Relaxed surfaces of ScPtIn (P-62m)

Miller indices refer to the conventional cell with roughly a = 7.5 Å, c = 3.4 Å. A slab's termination, or an adsorbate's site, needn't be the most stable one. Unless it was free, the lattice is the bulk crystal's, which may come from another functional.

A (11-21) slab (12 In, 12 Pt and 12 Sc atoms), relaxed in r2SCAN+rVV10 with the first 18 atoms held:
36
Lattice="8.3171 0 0 -1.954 8.0843 0 0 0 23.8759" pbc="T T F"
Pt 1.47 1.867 10.015
In 6.163 7.829 10.134
Sc 4.305 5.469 10.534
In 4.075 2.291 10.596
In 1.269 4.499 10.596
Sc 7.056 2.612 11.037
Sc 0.881 7.472 11.037
Pt 5.628 0.106 11.297
Pt -1.219 5.496 11.297
Pt 2.939 3.734 12.579
In 1.269 1.612 12.698
Sc 5.774 7.336 13.098
In 5.545 4.158 13.161
In 2.739 6.367 13.161
Sc 4.305 1.255 13.602
Sc 0.209 4.479 13.602
Pt 7.098 1.973 13.861
Pt 0.25 7.363 13.861
In 4.617 5.866 7.383
Pt 6.232 7.918 7.496
In 2.528 0.351 7.859
In -0.253 2.54 7.859
Sc 2.814 3.575 8.15
Sc 5.585 0.597 8.568
Sc -0.732 5.569 8.568
Pt 5.611 3.602 8.733
Pt 2.183 6.3 8.733
Pt 4.475 5.685 15.19
In 2.837 3.604 15.442
Sc 1.009 1.282 15.544
In 6.409 0.157 15.99
Sc 5.91 3.227 15.978
In -1.353 6.266 15.99
Sc 1.749 6.503 15.978
Pt 3.883 1.183 16.117
Pt 0.237 4.052 16.117

A (21-30) slab (15 In, 15 Pt and 15 Sc atoms), relaxed in r2SCAN+rVV10 with the first 15 atoms held:
45
Lattice="3.4962 0 0 0 19.9663 0 0 0 26.4275" pbc="T T F"
Sc 0 6.562 11.082
In 1.748 13.225 11.121
Pt 0 0 11.567
Pt 1.748 15.688 12.39
Sc 0 2.843 12.552
In 1.748 8.689 12.687
Pt 1.748 11.409 13.214
In 1.748 5.183 13.362
Sc 0 17.692 13.537
In 1.748 0.39 13.592
Sc 0 13.693 13.552
Pt 0 7.131 14.037
Pt 1.748 2.852 14.861
Sc 0 9.974 15.022
In 1.748 15.82 15.158
Pt 1.748 1.316 7.701
In 1.748 14.452 7.821
Sc 0 8.379 7.98
In 1.748 10.899 8.185
In 1.748 5.944 8.404
Pt 1.748 17.11 8.467
Sc 0 3.386 8.718
Sc 0 19.362 8.685
Pt 0 12.781 9.082
Pt 1.748 8.542 9.933
Sc 0 15.725 10.151
In 1.748 1.569 10.345
Pt 1.748 4.287 10.714
In 1.748 18.042 10.982
Sc 0 10.607 11.078
Pt 1.748 18.521 15.705
In 1.748 12.335 15.872
Sc 0 4.828 15.953
In 1.748 7.562 15.959
Sc 0 0.842 16.094
Pt 0 14.331 16.59
Sc 0 17.071 17.243
Pt 1.748 9.912 17.411
In 1.748 3.046 17.853
Pt 1.748 5.734 17.918
Sc 0 7.931 18.287
Sc 0 11.657 18.389
Pt 0 1.192 18.63
In 1.748 19.15 18.554
In 1.748 14.163 18.692

A (30-31) slab (36 In, 36 Pt and 36 Sc atoms), relaxed in r2SCAN+rVV10 with the first 40 atoms held:
108
Lattice="12.9213 0 0 -4.4075 14.4352 0 0 0 25.9936" pbc="T T F"
Pt 5.676 1.733 11.148
Sc 4.797 4.611 11.148
Pt 3.472 8.951 11.148
Sc 2.593 11.829 11.148
Sc -0.245 6.243 11.511
Sc -2.448 13.46 11.511
In 3.053 2.01 11.739
In 0.849 9.228 11.739
In 7.697 0.194 12.072
Pt 2.053 4.572 12.072
Pt 9.933 6.978 12.072
In 5.493 7.412 12.072
Pt -0.151 11.79 12.072
Pt 7.729 14.196 12.072
In 10.535 4.294 12.406
In 8.331 11.512 12.406
Sc 0.188 2.429 12.634
Sc -2.016 9.647 12.634
Pt 8.514 2.6 12.997
Sc 7.635 5.477 12.997
Pt 6.31 9.817 12.997
Sc 5.431 12.695 12.997
Sc 2.593 7.109 13.36
Sc 0.39 14.327 13.36
In 5.891 2.876 13.588
In 3.687 10.094 13.588
Pt 2.053 0.627 13.921
In 10.535 1.061 13.921
Pt 4.891 5.439 13.921
Pt -0.151 7.844 13.921
In 8.331 8.279 13.921
Pt 2.687 12.656 13.921
In 0.452 5.161 14.255
In -1.752 12.379 14.255
Sc 3.026 3.296 14.483
Sc 0.822 10.514 14.483
Pt 11.352 3.466 14.846
Sc 10.473 6.344 14.846
Pt 9.148 10.684 14.846
Sc 8.269 13.562 14.846
Pt 7.6 12.483 7.336
In 10.51 0.328 7.856
In 8.208 7.38 7.925
Sc 9.226 10.321 7.875
Sc 4.951 11.856 7.951
Sc 6.961 4.489 8.108
In -2.648 13.106 8.185
Pt 6.792 9.792 8.414
In 4.766 2.348 8.527
In -0.274 5.81 8.451
In 2.699 9.683 8.514
Pt 9.248 2.657 8.58
Pt 4.315 5.062 8.646
Pt 2.233 12.375 8.664
Sc 7.487 0.669 9.028
Sc 5.272 7.685 9.055
Pt 2.654 0.891 9.313
Pt 0.539 8.224 9.256
Sc -0.237 10.927 9.416
Sc 1.889 3.647 9.467
In -2.113 8.251 9.614
In 0.041 1.114 9.661
Sc 9.783 5.308 9.724
Sc 7.537 12.566 9.808
In 2.55 6.589 10.102
In 0.388 13.819 10.094
Pt -0.789 3.714 10.191
Pt 4.868 13.352 10.206
Pt 7.152 6.106 10.266
Pt -2.833 10.96 10.264
In 5.432 10.632 10.6
In 7.668 3.409 10.651
Sc 10.267 1.542 10.82
Sc 8.063 8.788 10.776
Sc 7.646 0.731 15.175
Sc 5.439 8 15.213
In 8.764 3.741 15.347
In 6.584 10.991 15.387
Pt 7.693 6.268 15.734
Pt 2.551 8.674 15.736
Pt 4.875 1.481 15.788
Pt 5.532 13.56 15.79
In 0.486 2.011 15.914
In -1.7 9.234 15.883
Sc 3.758 11.424 16.182
Sc 5.949 4.129 16.271
In 1.209 13.301 16.34
In 3.491 6.029 16.375
Sc -1.75 14.376 16.544
Sc 0.445 7.18 16.557
Pt 1.351 4.496 16.705
Pt -0.871 11.678 16.714
Sc 8.351 8.644 16.935
Sc 10.447 1.569 16.97
Pt 10.574 6.992 17.349
Pt 8.286 14.205 17.327
Pt 7.862 2.233 17.413
In -1.21 4.48 17.487
In -3.485 11.733 17.461
In 3.308 2.912 17.552
Pt 5.918 9.541 17.572
In 1.177 10.365 17.796
Sc 8.716 5.003 17.906
Sc 6.312 12.279 18.034
In 6.093 6.744 18.062
Sc 3.608 8.627 18.132
In 3.708 14.037 18.141
Pt 3.749 11.319 18.657

A (10-11) slab (12 In, 12 Pt and 12 Sc atoms), relaxed in r2SCAN+rVV10 with the first 14 atoms held:
36
Lattice="7.5465 0 0 3.7733 7.4119 0 0 0 26.919" pbc="T T F"
In 10.289 6.662 11.375
Pt 7.547 6.316 11.56
Sc 4.537 1.649 12.074
Pt 7.547 1.649 12.074
Pt 3.773 4.395 12.588
In 6.516 4.048 12.773
Sc 5.278 6.763 13.303
In 2.062 2.474 13.616
Sc 9.051 5.596 13.928
In 6.516 0.899 14.458
Pt 3.773 0.553 14.643
Sc 4.537 3.298 15.157
Pt 7.547 3.298 15.157
Pt 3.773 6.044 15.671
In 5.854 6.342 7.569
Sc 1.459 2.275 8.024
In 2.878 4.981 8.212
Pt 7.724 4.66 8.651
Pt 7.522 0.003 8.839
Sc 8.415 7.323 9.093
In 6.402 2.38 9.482
Pt 3.667 2.653 9.576
Sc 5.252 4.994 10.302
In 2.002 0.712 10.543
Sc 9.02 3.907 10.896
In 6.549 5.699 15.845
Sc 1.497 1.05 16.301
In 9.559 4.232 16.714
Sc 9.05 7.278 17.042
Pt 3.644 2.252 17.676
In 6.366 2.614 17.693
Sc 4.612 5.068 18.102
Pt 7.516 4.994 18.333
Pt 0.212 0.366 18.439
In 6.647 7.36 19.071
Sc 1.416 2.69 19.169

A (21-31) slab (18 In, 18 Pt and 18 Sc atoms), relaxed in r2SCAN+rVV10 with the first 23 atoms held:
54
Lattice="8.3171 0 0 -0.4844 10.2766 0 0 0 26.762" pbc="T T F"
Sc 4.305 6.065 11.183
Sc 0.881 8.131 11.17
Pt 3.674 8.891 11.242
In 1.269 5.142 11.485
Pt 1.47 2.448 11.578
Pt 7.098 6.282 11.915
In 4.075 3.003 12.036
In 8.117 0.423 12.223
Sc 7.056 3.424 12.383
Sc 2.835 0.303 13.187
Sc 5.774 8.514 13.2
Pt 5.628 1.063 13.26
In 2.739 7.59 13.502
Pt 2.939 4.896 13.596
Pt 0.25 8.73 13.932
In 5.545 5.451 14.053
In 1.269 2.871 14.241
Sc 0.209 5.872 14.4
Sc 7.728 0.685 15.217
Sc 4.305 2.751 15.205
Pt 7.098 3.511 15.277
In 4.208 10.038 15.52
Pt 4.409 7.344 15.613
In 6.723 0.048 7.332
Pt 6.243 7.616 7.69
In 4.553 5.65 7.989
In 0.549 8.308 7.952
Pt 4.419 1.197 8.191
Sc 3.689 8.671 8.543
Sc 7.547 5.737 9.238
Pt 2.174 6.434 9.227
In 8.047 2.722 9.319
Sc 2.89 3.542 9.28
Pt 8.267 0.055 9.526
Pt 5.588 3.854 9.88
In 2.533 0.521 9.956
In 6.202 8.297 10.277
Sc 5.604 0.953 10.421
Pt 2.215 0.913 15.978
In 6.987 7.923 16.012
In 2.743 5.366 16.173
Sc 1.669 8.349 16.378
Sc 0.918 3.226 17.133
Sc 5.832 5.2 17.18
Pt 0.202 5.945 17.312
In 6.285 2.237 17.744
Pt 5.93 9.84 17.661
Pt 3.729 3.368 17.796
Sc 3.684 0.578 18.248
In 0.617 0.364 18.297
In 4.4 7.763 18.481
Sc 2.312 5.704 18.931
Sc 7.477 7.794 18.922
Pt 1.772 8.482 18.944

A (10-11) slab (24 In, 24 Pt and 24 Sc atoms), relaxed in r2SCAN+rVV10 with the first 30 atoms held:
72
Lattice="8.3171 0 0 1.4697 13.4504 0 0 0 27.2312" pbc="T T F"
In 7.181 0.578 11.375
In 3.757 7.304 11.375
Pt 5.628 2.865 11.56
Pt 2.205 9.59 11.56
Pt 1.47 0.748 12.074
Sc 8.422 3.43 12.074
Pt 6.363 7.473 12.074
Sc 4.998 10.155 12.074
Pt 2.205 5.356 12.588
Pt 7.098 12.082 12.588
In 3.14 2.755 12.773
In 8.033 9.48 12.773
Sc 4.998 5.09 13.303
Sc 1.574 11.815 13.303
In 8.033 6.01 13.616
In 4.61 12.735 13.616
Sc 5.67 1.198 13.928
Sc 2.246 7.923 13.928
In 0.334 1.327 14.458
In 5.227 8.052 14.458
Pt 7.098 3.613 14.643
Pt 3.674 10.339 14.643
Pt 2.939 1.496 15.157
Sc 1.574 4.178 15.157
Pt 7.833 8.222 15.157
Sc 6.468 10.903 15.157
Pt 3.674 6.105 15.671
Pt 8.568 12.83 15.671
In 4.61 3.503 15.856
In 1.186 10.229 15.856
In 4.916 4.399 7.553
Sc 7.54 6.447 8.032
Sc 4.164 13.22 8.052
In 2.316 6.402 8.182
In 7.235 13.176 8.199
Pt 4.231 1.986 8.657
Pt 4.866 6.755 8.839
Pt 9.072 8.582 8.787
Pt 8.279 0.008 8.9
Sc 6.926 2.564 9.095
Sc 3.446 9.292 9.121
In 1.591 2.091 9.501
In 6.445 8.849 9.515
Pt 0.598 4.659 9.57
Pt 5.526 11.427 9.567
Sc 8.388 11.049 10.199
Sc 3.412 4.316 10.295
In 6.427 5.263 10.545
In 3.024 11.987 10.518
Sc 4.14 0.465 10.906
Sc 9.048 7.149 10.926
Sc 6.517 5.86 16.297
Sc 3.063 12.62 16.332
In 4.68 0.138 16.696
In 1.264 6.859 16.704
Sc 7.233 2.027 16.94
Sc 3.738 8.691 17.032
In 1.781 2.207 17.741
Pt 8.593 4.512 17.677
In 6.669 8.953 17.699
Pt 5.138 11.222 17.65
Sc 3.169 4.906 18.114
Sc 8.066 11.619 18.131
Pt 0.998 9.013 18.328
Pt 4.402 2.276 18.4
Pt 5.319 6.682 18.424
Pt 1.8 13.446 18.589
In 2.716 10.874 19.028
In 6.18 4.144 19.059
Sc 7.933 6.686 19.168
Sc 4.506 13.378 19.203
In 6.298 0.882 19.688

A (11-21) slab (24 In, 24 Pt and 24 Sc atoms), relaxed in r2SCAN+rVV10 with the first 26 atoms held:
72
Lattice="8.3171 0 0 3.9081 16.1685 0 0 0 25.1582" pbc="T T F"
Sc 2.835 0.612 11.037
Sc 9.01 5.473 11.037
Sc 4.789 8.696 11.037
Sc 10.964 13.557 11.037
Pt 0.735 2.589 11.297
Pt 7.582 7.978 11.297
Pt 2.689 10.673 11.297
Pt 9.536 16.062 11.297
Pt 4.893 4.35 12.579
Pt 6.847 12.434 12.579
In 3.223 6.472 12.698
In 5.177 14.556 12.698
Sc 7.728 0.748 13.098
Sc 9.682 8.832 13.098
In 4.693 1.718 13.161
In 7.499 3.926 13.161
In 6.647 9.802 13.161
In 9.453 12.011 13.161
Sc 2.163 3.605 13.602
Sc 6.259 6.829 13.602
Sc 4.117 11.69 13.602
Sc 8.213 14.913 13.602
Pt 2.205 0.721 13.861
Pt 9.052 6.111 13.861
Pt 4.159 8.806 13.861
Pt 11.006 14.195 13.861
In 6.55 2.258 7.412
Pt 8.181 0.219 7.58
In 8.702 10.074 7.693
In 3.596 13.685 7.795
In 1.653 5.656 7.937
In 4.301 7.827 7.903
In 6.445 15.886 7.853
Sc 4.745 4.552 8.176
Sc 6.759 12.518 8.162
Sc 1.196 2.524 8.598
Sc 7.336 7.404 8.637
Sc 3.296 10.759 8.645
Sc 9.51 15.606 8.604
Pt 4.124 1.82 8.757
Pt 7.532 4.52 8.751
Pt 6.098 9.887 8.757
Pt 9.5 12.561 8.751
In 10.057 8.348 9.947
Pt 5.389 14.259 9.865
Pt 3.42 6.236 9.983
In 8.159 0.207 10.237
Sc 6.233 2.629 10.575
In 3.187 3.606 10.626
Sc 8.203 10.728 10.623
In 7.969 13.916 10.612
In 6.012 5.802 10.668
In 5.175 11.686 10.661
Pt 6.439 2.381 15.173
Pt 8.399 10.469 15.178
In 4.803 4.465 15.443
Sc 2.974 6.806 15.548
In 6.764 12.535 15.453
Sc 4.928 14.857 15.598
Sc 3.704 1.552 15.974
In 0.622 1.877 16.016
Sc 7.87 4.867 15.972
In 8.362 7.923 15.986
Sc 5.652 9.651 15.978
In 2.562 9.888 15.999
Sc 9.849 12.923 15.981
In 10.269 16 16.026
Pt 2.205 4.074 16.115
Pt 5.839 6.893 16.118
Pt 4.173 12.073 16.13
Pt 7.784 14.948 16.127
Pt 4.095 15.959 17.586

A (20-21) slab (15 In, 15 Pt and 15 Sc atoms), relaxed in r2SCAN+rVV10 with the first 15 atoms held:
45
Lattice="7.5465 0 0 3.7733 9.5711 0 0 0 26.1264" pbc="T T F"
Sc 4.537 2.554 11.031
Pt 7.547 2.554 11.031
In 6.516 0.058 11.142
Pt 7.547 9.361 11.429
Sc 9.051 6.888 11.514
In 2.062 3.831 12.225
Sc 1.505 0.775 12.935
Pt 3.773 7.873 13.02
In 6.516 7.605 13.308
Sc 4.537 5.108 13.418
Pt 7.547 5.108 13.418
In 6.516 2.612 13.529
Pt 3.773 2.344 13.816
Sc 9.051 9.442 13.902
In 9.608 6.386 14.612
In 5.691 7.976 7.544
In 6.641 2.279 8.364
Sc 5.258 5.003 8.396
In 2.742 6.833 8.385
Pt 3.911 2.636 8.533
Pt 11.198 9.308 8.614
Sc 8.349 9.346 8.816
Pt 7.598 6.672 9.021
Sc 9.104 4.239 9.238
In 1.951 1.152 9.698
Pt 3.768 5.3 10.623
Sc 5.206 7.725 10.605
In 6.543 5.045 10.972
Sc 1.509 3.346 15.332
Pt 7.537 0.898 15.483
In 2.754 0.585 15.659
In 6.503 5.253 15.834
Sc 4.532 7.73 15.767
Pt 7.617 7.715 15.844
Sc 5.204 2.49 16.347
Pt 3.768 4.938 16.253
In 9.535 9.081 17.245
Sc 9.126 5.999 17.61
Pt 7.635 3.566 17.656
Sc 0.84 0.9 18.039
Pt 3.638 0.956 18.161
Pt 3.967 7.525 18.277
Sc 5.328 5.14 18.445
In 2.74 3.391 18.477
In 6.68 7.933 18.477
